Relaxed structures from a DFT study of gaseous PbS2; name: lead disulfide

They can include metastable forms and fragments. An ion may have rearranged or come apart. Learned potentials proposed many of the starting structures.

The neutral form of PbS2 (1 Pb and 2 S atoms, singlet), relaxed in ωB97X-D3(BJ):
3
pbc="F F F"
Pb 0.001 0.002 -0.002
S 2.079 -0.19 0.764
S -2.08 0.188 -0.762

The cation of PbS2 (1 Pb and 2 S atoms, charge +1, doublet), relaxed in ωB97X-D3(BJ):
3
pbc="F F F"
Pb 0.047 -0.004 0.017
S 2.09 -0.19 0.77
S -2.137 0.195 -0.787

The anion of PbS2 (1 Pb and 2 S atoms, charge -1, doublet), relaxed in ωB97X-D3(BJ):
3
pbc="F F F"
Pb 0.24 0.349 -0.532
S 1.859 -0.367 1.032
S -2.099 0.018 -0.501
